Relaxed surfaces of NbN (P-6m2)

Miller indices refer to the conventional cell with roughly a = 3.0 Å, c = 2.9 Å. A slab's termination, or an adsorbate's site, needn't be the most stable one. Unless it was free, the lattice is the bulk crystal's, which may come from another functional.

A (10-10) slab (4 N and 4 Nb atoms), relaxed in RPBE with the first 4 atoms held:
8
Lattice="2.8958 0 0 0 2.9745 0 0 0 23.3667" pbc="T T F"
Nb 0 0 6.16
N 1.448 1.487 6.998
Nb 0 1.487 8.716
N 1.448 0 9.575
Nb 0 0 11.311
N 1.448 1.487 12.159
Nb 0 1.487 13.943
N 1.448 0 14.542

A (10-10) slab with O added as an adsorbate (20 N, 20 Nb and 1 O atoms), relaxed in RPBE with the first 20 atoms held:
41
Lattice="-5.7916 2.9745 0 -2.8958 -5.949 0 0 0 23.3667" pbc="T T F"
N -7.24 -2.975 6.338
N -4.344 -2.975 6.338
N -1.448 -2.975 6.338
N -4.344 0 6.338
N -1.448 0 6.338
Nb -2.896 -4.462 6.94
Nb -5.792 -1.487 6.94
Nb -2.896 -1.487 6.94
Nb -5.792 1.487 6.94
Nb -2.896 1.487 6.94
N -4.344 -4.462 8.716
N -7.24 -1.487 8.716
N -4.344 -1.487 8.716
N -1.448 -1.487 8.716
N -4.344 1.487 8.716
Nb -5.792 -2.975 9.575
Nb -2.896 -2.975 9.575
Nb -5.792 0 9.575
Nb -2.896 0 9.575
Nb 0 0 9.575
N -7.244 -2.979 11.298
N -4.339 -2.97 11.298
N -1.445 -2.961 11.311
N -4.344 0 11.307
N -1.451 -0.013 11.312
Nb -2.896 -4.462 12.142
Nb -5.8 -1.48 12.157
Nb -2.893 -1.482 12.19
Nb -5.794 1.481 12.19
Nb -2.888 1.479 12.156
N -4.326 -4.477 13.855
N -7.258 -1.473 13.855
N -4.354 -1.526 13.871
N -4.333 1.525 13.872
N -1.448 -1.488 13.999
Nb -5.791 -2.975 14.632
Nb -2.893 -5.878 14.698
Nb -2.9 -3.047 14.698
Nb -5.76 -0.063 14.815
Nb -2.927 0.062 14.816
O -4.343 -0.001 16.206

A (10-10) slab with O added as an adsorbate (20 N, 20 Nb and 1 O atoms), relaxed in RPBE with the first 20 atoms held:
41
Lattice="-5.7916 2.9745 0 -2.8958 -5.949 0 0 0 23.3667" pbc="T T F"
N -7.24 -2.975 6.338
N -4.344 -2.975 6.338
N -1.448 -2.975 6.338
N -4.344 0 6.338
N -1.448 0 6.338
Nb -2.896 -4.462 6.94
Nb -5.792 -1.487 6.94
Nb -2.896 -1.487 6.94
Nb -5.792 1.487 6.94
Nb -2.896 1.487 6.94
N -4.344 -4.462 8.716
N -7.24 -1.487 8.716
N -4.344 -1.487 8.716
N -1.448 -1.487 8.716
N -4.344 1.487 8.716
Nb -5.792 -2.975 9.575
Nb -2.896 -2.975 9.575
Nb -5.792 0 9.575
Nb -2.896 0 9.575
Nb 0 0 9.575
N -7.24 -2.974 11.314
N -4.343 -2.967 11.297
N -1.443 -2.966 11.323
N -4.349 -0.009 11.323
N -1.45 -0.008 11.296
Nb -2.882 -4.459 12.129
Nb -2.91 1.485 12.129
Nb -5.789 -1.488 12.195
Nb -2.896 -1.488 12.205
Nb -5.795 1.488 12.192
N -4.346 -4.462 13.674
N -7.255 -1.498 13.928
N -1.456 -1.475 13.95
N -4.327 1.498 13.925
N -4.337 -1.5 13.953
Nb -5.793 0.004 14.706
Nb -2.945 -5.862 14.77
Nb -5.741 -3.066 14.769
Nb -2.957 -3.064 14.767
Nb -2.833 0.09 14.767
O -4.342 -4.46 15.977
